Relaxed surfaces of YPdPb (P-62m)

Miller indices refer to the conventional cell with roughly a = 7.8 Å, c = 3.9 Å. A slab's termination, or an adsorbate's site, needn't be the most stable one. Unless it was free, the lattice is the bulk crystal's, which may come from another functional.

A (11-21) slab (12 Pb, 12 Pd and 12 Y atoms), relaxed in r2SCAN with the first 18 atoms held:
36
Lattice="8.7139 0 0 -1.8027 8.5253 0 0 0 24.9019" pbc="T T F"
Pd 1.703 2.101 10.393
Pb 6.821 8.414 10.496
Pb 4.438 2.586 11.028
Pb 1.612 4.877 11.028
Y 4.799 5.92 10.956
Y 7.63 2.935 11.484
Y 1.293 8.072 11.484
Pd 6.06 0.309 11.765
Pd -0.951 5.993 11.765
Pd 3.406 4.201 13.137
Pb 1.612 1.989 13.239
Y 6.502 8.02 13.699
Pb 6.141 4.687 13.771
Pb 3.315 6.977 13.771
Y 4.799 1.647 14.227
Y 0.619 5.036 14.227
Pd 7.763 2.409 14.509
Pd 0.751 8.093 14.509
Pb 5.221 6.441 7.69
Pd 0.079 0.097 7.855
Pb 2.878 0.588 8.071
Pb -0.02 2.938 8.071
Y 3.18 3.923 8.349
Y 6.028 0.914 8.739
Y -0.353 6.087 8.739
Pd 6.152 4.024 9.145
Pd 2.665 6.852 9.145
Pd 5.237 6.46 15.836
Y 1.393 1.718 16.315
Pb 3.451 4.257 16.333
Pb 7.003 0.596 16.809
Y 6.618 3.801 16.778
Pb -0.865 6.975 16.809
Y 2.35 7.261 16.778
Pd 4.349 1.646 16.905
Pd 0.711 4.596 16.905

A (10-10) slab (12 Pb, 12 Pd and 12 Y atoms), relaxed in r2SCAN:
36
Lattice="3.852 0 0 0 15.6325 0 0 0 28.8381" pbc="T T F"
Pb 1.926 13.365 7.321
Pd 0 15.276 7.927
Y 0 10.982 8.059
Pb 1.926 1.259 9.155
Pb 1.926 8.716 9.344
Pd 1.926 11.757 9.98
Pd 1.926 3.91 10.122
Y 0 14.13 10.312
Y 0 6.328 10.44
Y 0 2.322 11.651
Y 0 10.16 11.731
Pd 1.926 0.064 12.09
Pd 1.926 7.849 12.176
Pb 1.926 12.822 12.625
Pb 1.926 5.008 12.66
Pb 1.926 1.822 14.419
Pd 0 3.885 14.419
Y 0 7.099 14.419
Pb 1.926 9.681 14.419
Pd 0 11.755 14.419
Y 0 14.87 14.419
Pb 1.926 5.008 16.178
Pb 1.926 12.822 16.213
Pd 1.926 0.064 16.748
Pd 1.926 7.849 16.662
Y 0 10.16 17.108
Y 0 2.322 17.187
Y 0 6.328 18.398
Y 0 14.13 18.527
Pd 1.926 3.91 18.716
Pd 1.926 11.757 18.858
Pb 1.926 8.716 19.494
Pb 1.926 1.259 19.684
Y 0 10.982 20.779
Pd 0 15.276 20.912
Pb 1.926 13.365 21.518

A (11-21) slab (24 Pb, 24 Pd and 24 Y atoms), relaxed in r2SCAN with the first 26 atoms held:
72
Lattice="8.7139 0 0 3.6055 17.0507 0 0 0 26.2736" pbc="T T F"
Y 3.096 0.453 11.484
Y 9.433 5.59 11.484
Y 4.899 8.979 11.484
Y 11.235 14.115 11.484
Pd 0.851 2.533 11.765
Pd 7.862 8.216 11.765
Pd 2.654 11.058 11.765
Pd 9.665 16.742 11.765
Pd 5.208 4.324 13.137
Pd 7.011 12.85 13.137
Pb 3.415 6.536 13.239
Pb 5.218 15.062 13.239
Y 8.305 0.505 13.699
Y 10.107 9.03 13.699
Pb 5.118 1.548 13.771
Pb 7.943 3.838 13.771
Pb 6.921 10.073 13.771
Pb 9.746 12.364 13.771
Y 2.421 3.489 14.227
Y 6.602 6.878 14.227
Y 4.224 12.015 14.227
Y 8.405 15.404 14.227
Pd 2.554 0.432 14.509
Pd 9.565 6.116 14.509
Pd 4.357 8.958 14.509
Pd 11.368 14.641 14.509
Pb 7.056 2.037 7.727
Pb 8.878 10.545 7.824
Pd 3.725 16.849 7.99
Pb 3.548 14.019 8.059
Pb 6.551 16.44 8.06
Pb 1.883 5.477 8.2
Pb 4.828 7.832 8.24
Y 5.028 4.546 8.328
Y 6.776 13.123 8.348
Y 1.446 2.31 8.726
Y 8.013 7.587 8.707
Y 9.681 16.124 8.745
Y 3.233 10.92 8.772
Pd 4.495 1.653 9.152
Pd 8.001 4.443 9.158
Pd 6.29 10.182 9.174
Pd 9.735 13.019 9.167
Pd 5.251 15.004 10.33
Pd 3.478 6.464 10.414
Pb 10.424 8.656 10.423
Pb 8.626 0.096 10.623
Pb 6.23 5.999 10.933
Y 6.597 2.62 11.002
Pb 3.376 3.686 10.962
Y 8.399 11.134 11.017
Pb 5.187 12.227 10.98
Pb 7.986 14.51 10.982
Pd 7.008 2.084 15.83
Pd 8.858 10.588 15.844
Y 3.203 6.811 16.311
Pb 7.08 12.77 16.322
Y 5.023 15.287 16.336
Pb 5.249 4.269 16.376
Pb 0.914 1.656 16.739
Y 4.129 1.27 16.8
Y 8.396 4.768 16.786
Pb 8.813 7.941 16.817
Y 5.964 9.787 16.778
Pb 2.75 10.057 16.827
Y 10.247 13.218 16.789
Pb 10.523 16.473 16.75
Pd 2.515 3.962 16.912
Pd 6.159 6.88 16.91
Pd 4.338 12.418 16.919
Pd 7.947 15.38 16.921
Pd 3.994 16.598 18.365

A (20-21) slab (15 Pb, 15 Pd and 15 Y atoms), relaxed in r2SCAN with the first 15 atoms held:
45
Lattice="7.8162 0 0 3.9081 10.2553 0 0 0 27.2626" pbc="T T F"
Pb 2.1 1.447 11.985
Y 5.462 8.479 12.735
Pd 3.908 5.83 12.833
Pb 6.766 5.541 13.161
Y 4.709 2.894 13.256
Pd 7.816 2.894 13.256
Pb 6.766 0.246 13.351
Pd 7.816 10.213 13.68
Y 9.37 7.563 13.777
Pb 2.1 4.341 14.528
Y 1.553 1.118 15.278
Pd 3.908 8.724 15.375
Pb 6.766 8.435 15.704
Y 4.709 5.787 15.799
Pd 7.816 5.787 15.799
Pb 10.823 9.875 7.748
Y 5.545 2.581 7.926
Pb 2.901 4.546 7.949
Pd 4.101 0.061 8.119
Pd 3.757 7.149 8.306
Y 8.678 7.213 8.319
Y 1.604 1.691 8.726
Pd 7.913 4.35 8.781
Pb 5.958 8.681 9.168
Y 5.419 5.517 10.141
Pd 3.906 2.895 10.257
Pb 6.793 2.54 10.699
Pd 3.961 10.163 10.661
Pb 10.682 7.619 10.848
Y 8.585 10.184 10.751
Pd 7.796 7.27 11.088
Y 9.408 4.65 11.189
Pb 6.806 3.184 15.844
Pd 3.882 2.838 16.224
Y 5.417 0.237 16.326
Pb 9.835 7.278 17.262
Pd 7.735 1.279 17.838
Y 1.586 4.027 17.78
Y 4.707 8.736 18.225
Pd 7.674 8.815 18.261
Pd 4.081 5.71 18.42
Pb 2.845 1.198 18.523
Y 5.479 3.139 18.615
Pb 6.897 6.09 18.757
Pb 9.775 10.085 19.635

A (10-11) slab (12 Pb, 12 Pd and 12 Y atoms), relaxed in r2SCAN with the first 14 atoms held:
36
Lattice="7.8162 0 0 3.9081 7.7883 0 0 0 28.3484" pbc="T T F"
Pb 10.674 7.16 11.897
Pd 7.816 6.78 12.114
Y 4.709 1.905 12.672
Pd 7.816 1.905 12.672
Pd 3.908 4.819 13.23
Pb 6.766 4.438 13.446
Y 5.462 7.355 14.003
Pb 2.1 2.858 14.346
Y 9.37 6.149 14.689
Pb 6.766 1.277 15.245
Pd 3.908 0.897 15.462
Y 4.709 3.81 16.02
Pd 7.816 3.81 16.02
Pd 3.908 6.724 16.578
Pb 6.041 7.024 7.813
Y 1.607 2.436 8.275
Pb 2.961 5.278 8.434
Pd 7.898 5.03 8.997
Y 8.702 7.769 9.394
Pd 11.659 7.763 9.371
Pb 6.663 2.553 9.797
Pd 3.843 2.95 10.001
Y 5.445 5.389 10.622
Pb 2.101 0.89 10.981
Y 9.36 4.256 11.37
Pb 6.795 6.327 16.786
Y 1.568 1.453 17.267
Pb 9.922 4.842 17.714
Y 5.449 0.292 18.1
Pd 3.801 2.776 18.737
Pb 6.594 3.194 18.864
Y 4.786 5.796 19.236
Pd 7.82 5.72 19.351
Pd 8.047 0.856 19.582
Pb 2.987 0.371 20.27
Y 9.344 3.288 20.344

A (21-31) slab (15 Pb, 15 Pd and 15 Y atoms), relaxed in r2SCAN with the first 17 atoms held:
45
Lattice="8.7139 0 0 -0.1 10.9743 0 0 0 26.1511" pbc="T T F"
Pb 6.921 0.127 11.181
Pd 6.911 8.255 11.26
Pd 4.357 1.392 11.616
Pb 0.932 8.884 11.753
Pb 5.118 6.138 11.912
Y 4.124 9.336 12.107
Y 3.096 3.839 12.981
Y 8.305 6.054 12.955
Pd 2.554 6.863 13.036
Pb 8.623 2.847 13.312
Pd 0 0 13.392
Pd 6.06 4.111 13.747
Pb 2.735 0.629 13.885
Pb 6.821 8.858 14.044
Y 5.927 1.081 14.239
Y 4.799 6.558 15.112
Y 1.293 8.774 15.086
Pb 1.91 0.905 7.638
Y 4.856 0.573 8.828
Pb 5.152 8.354 8.801
Pd 8.117 1.25 8.913
Y 8.382 9.425 8.855
Pd 5.257 5.554 9.283
Pb 8.047 6.162 9.396
Pb 3.412 3.429 9.577
Pd 2.63 9.739 9.599
Y 2.497 6.625 9.992
Y 6.645 3.388 10.732
Y 1.459 1.17 10.894
Pd 0.899 4.231 10.973
Pd 4.268 9.607 15.229
Pd 1.687 2.747 15.481
Pb 1.622 5.526 15.46
Pd 7.739 6.824 15.87
Pb 4.311 3.4 16.253
Y 7.496 3.856 16.25
Pb 8.669 0.823 16.555
Pd 5.956 1.241 16.951
Y 3.121 0.482 17.064
Y 6.573 9.3 17.119
Pd 3.565 5.816 17.462
Pd 0.849 9.448 17.714
Pb 3.537 8.501 17.992
Y 0.675 6.721 18.195
Pb 6.259 6.106 18.334

A (11-20) slab (9 Pb, 9 Pd and 9 Y atoms), relaxed in r2SCAN with the first 12 atoms held:
27
Lattice="3.852 0 0 0 13.5381 0 0 0 27.0244" pbc="T T F"
Pd 1.926 2.256 11.558
Pd 0 6.769 11.558
Pd 1.926 11.282 11.558
Y 0 0 12.359
Y 0 4.078 13.112
Y 0 9.46 13.112
Pb 1.926 6.769 13.658
Pb 1.926 1.819 14.416
Pb 1.926 11.72 14.416
Pd 0 0 15.466
Pd 1.926 4.513 15.466
Pd 1.926 9.025 15.466
Pd 1.926 4.607 7.884
Pd 1.926 8.931 7.884
Y 0 6.769 8.42
Y 0 2.676 9.329
Y 0 10.862 9.329
Pb 1.926 0 9.56
Pb 1.926 4.968 10.593
Pb 1.926 8.57 10.593
Y 0 6.769 16.274
Y 0 2.72 16.967
Y 0 10.819 16.967
Pb 1.926 0 17.657
Pb 1.926 4.81 18.499
Pb 1.926 8.728 18.499
Pd 0 6.769 18.931

A (30-31) slab (36 Pb, 36 Pd and 36 Y atoms), relaxed in r2SCAN:
108
Lattice="7.8162 0 0 0 26.7852 0 0 0 26.9816" pbc="T T F"
Pb 6.782 24.001 7.966
Y 4.656 26.478 8.011
Pd 0.041 26.569 8.033
Pb 2.98 10.844 8.166
Y 1.6 22.106 8.258
Pb 2.125 1.676 8.383
Y 5.558 8.723 8.351
Pb 6.863 5.766 8.642
Pb 5.889 15.142 8.577
Pb 2.969 19.16 8.656
Pd 3.977 23.891 8.811
Pd 0.176 10.475 8.874
Pd 4.057 6.349 8.97
Pd 0.181 19.664 8.963
Y 5.487 21.322 9.217
Y 1.55 8.016 9.285
Pd 7.778 3.214 9.61
Y 4.663 3.351 9.658
Pd 3.746 16.605 9.724
Y 0.824 16.663 9.677
Pb 2.817 13.959 9.862
Y 5.436 12.002 10.046
Y 1.511 25.357 10.007
Pb 6.72 0.795 10.264
Pb 2.024 4.938 10.342
Pb 5.951 18.231 10.306
Pd 7.801 22.757 10.517
Pd 3.86 0.534 10.566
Pd 3.894 9.415 10.602
Pd 7.719 14.025 10.637
Pb 2.874 22.479 11.027
Pb 6.761 9.208 11.115
Y 1.606 11.335 11.198
Y 5.504 24.682 11.153
Pd 7.798 6.577 11.454
Pd 3.914 19.87 11.457
Y 4.693 6.62 11.585
Y 0.755 19.962 11.592
Y 1.561 1.963 11.856
Y 5.356 15.306 11.901
Pb 6.747 4.05 12.107
Pb 2.808 17.432 12.199
Pd 7.754 17.184 12.434
Pd 3.873 3.842 12.493
Pb 2.072 8.258 12.524
Pd 3.882 12.756 12.482
Pb 5.973 21.621 12.466
Pd 0 26.208 12.528
Pb 2.874 25.978 12.917
Pb 6.793 12.547 12.966
Y 1.572 14.643 13.083
Y 5.437 1.285 13.196
Y 0.747 23.368 13.428
Pd 3.955 23.381 13.429
Pd 0.046 9.954 13.552
Y 4.655 9.967 13.554
Y 1.529 5.265 13.785
Y 5.48 18.692 13.898
Pb 2.885 20.788 14.015
Pb 6.782 7.357 14.064
Pd 7.781 2.708 14.488
Pd 3.909 7.127 14.454
Pb 2.064 11.714 14.515
Pd 3.846 16.151 14.547
Pd 7.791 20.58 14.5
Pb 5.98 25.077 14.457
Pb 6.716 15.903 14.782
Pb 2.839 2.5 14.875
Y 5.469 4.587 15.126
Y 1.448 18.029 15.08
Y 4.663 13.373 15.39
Y 0.784 26.715 15.397
Pd 0.006 13.465 15.524
Pd 3.89 26.758 15.528
Y 1.596 8.653 15.829
Y 5.514 22 15.784
Pb 2.853 24.127 15.866
Pb 6.782 10.856 15.955
Pd 3.811 19.31 16.345
Pd 7.768 6.016 16.415
Pd 7.802 23.92 16.379
Pd 3.893 10.578 16.465
Pb 5.933 1.612 16.64
Pb 2.811 5.755 16.718
Pb 2.043 15.104 16.675
Y 1.528 21.333 16.935
Y 5.42 7.978 16.975
Pb 6.725 19.376 17.119
Y 0.755 3.199 17.323
Y 4.732 16.672 17.305
Pd 7.654 16.73 17.258
Pd 3.87 3.336 17.372
Y 5.459 25.319 17.697
Y 1.578 12.013 17.765
Pd 0.149 0.201 18.012
Pd 4.089 13.671 18.019
Pd 4.084 22.86 18.107
Pd 0.068 9.444 18.171
Pb 2.955 0.784 18.34
Pb 6.877 14.176 18.325
Pb 1.981 18.193 18.405
Pb 6.033 4.874 18.599
Y 1.65 24.612 18.631
Y 5.508 11.229 18.724
Pb 6.888 22.491 18.816
Pd 3.949 6.766 18.949
Y 0.748 6.857 18.97
Pb 2.874 9.334 19.016

A (21-31) slab (15 Pb, 15 Pd and 15 Y atoms), relaxed in r2SCAN with the first 17 atoms held:
45
Lattice="8.7139 0 0 -0.1 10.9743 0 0 0 25.1089" pbc="T T F"
Pb 2.735 0.629 10.711
Pb 6.821 8.858 10.87
Y 5.927 1.081 11.065
Y 4.799 6.558 11.939
Y 1.293 8.774 11.912
Pd 4.257 9.583 11.994
Pd 1.703 2.72 12.349
Pb 1.612 5.566 12.27
Pd 7.763 6.831 12.705
Pb 4.438 3.349 12.842
Pb 8.623 0.603 13.001
Y 7.63 3.801 13.196
Y 3.096 0.519 14.044
Pd 6.06 1.328 14.125
Y 6.502 9.278 14.07
Pb 3.315 8.286 14.401
Pd 3.406 5.439 14.481
Pb 6.882 0.077 7.68
Y 1.385 1.096 7.866
Y 6.596 3.258 7.949
Pd 0.845 4.006 7.938
Pd 6.965 8.278 8.261
Pb 1.047 8.838 8.323
Pb 5.147 6.163 8.509
Pd 4.413 1.428 8.588
Y 4.188 9.308 8.957
Y 8.353 6.116 9.729
Y 3.187 3.912 9.773
Pd 2.602 6.928 9.921
Pd 8.58 10.905 10.187
Pb 8.657 2.784 10.252
Pd 6.115 4.162 10.594
Pd 0.72 9.568 14.86
Pb 6.077 6.1 15.188
Y 0.53 6.598 15.252
Pb 1.657 3.499 15.577
Pd 7.671 3.926 15.897
Y 8.326 1.034 16.11
Y 4.807 3.233 16.143
Pd 5.223 8.428 16.472
Pd 2.587 1.097 16.655
Pb 5.284 0.185 16.873
Y 2.315 9.254 17.22
Pb 3.335 6.07 17.271
Pb 7.861 8.854 17.315

A (21-30) slab (12 Pb, 12 Pd and 12 Y atoms), relaxed in r2SCAN with the first 16 atoms held:
36
Lattice="3.852 0 0 0 20.6798 0 0 0 24.681" pbc="T T F"
Y 0 16.23 10.373
Pb 1.926 1.587 10.539
Pd 1.926 4.431 11.061
Pb 1.926 18.696 11.227
Y 0 6.798 11.422
Y 0 10.946 11.39
Pb 1.926 13.691 11.418
Pd 0 0 11.914
Pd 1.926 16.248 12.767
Y 0 2.936 12.931
Pb 1.926 8.973 13.098
Pd 1.926 11.817 13.62
Pb 1.926 5.401 13.785
Y 0 18.331 13.948
Pb 1.926 0.397 13.976
Y 0 14.184 13.98
Pd 1.926 1.427 7.827
Pb 1.926 14.9 7.884
Y 0 8.819 8.223
Pb 1.926 11.37 8.389
Pb 1.926 6.222 8.685
Pd 1.926 17.648 8.675
Y 0 20.059 8.799
Y 0 3.584 8.884
Pd 0 13.247 9.372
Pd 1.926 8.873 10.26
Pd 0 7.358 14.415
Pd 1.926 2.952 15.474
Y 0 10.274 15.458
Pb 1.926 16.455 15.917
Pd 1.926 19.256 16.023
Y 0 0.982 16.38
Y 0 4.939 16.383
Pb 1.926 12.584 16.535
Pb 1.926 7.709 16.625
Pd 0 14.563 16.625
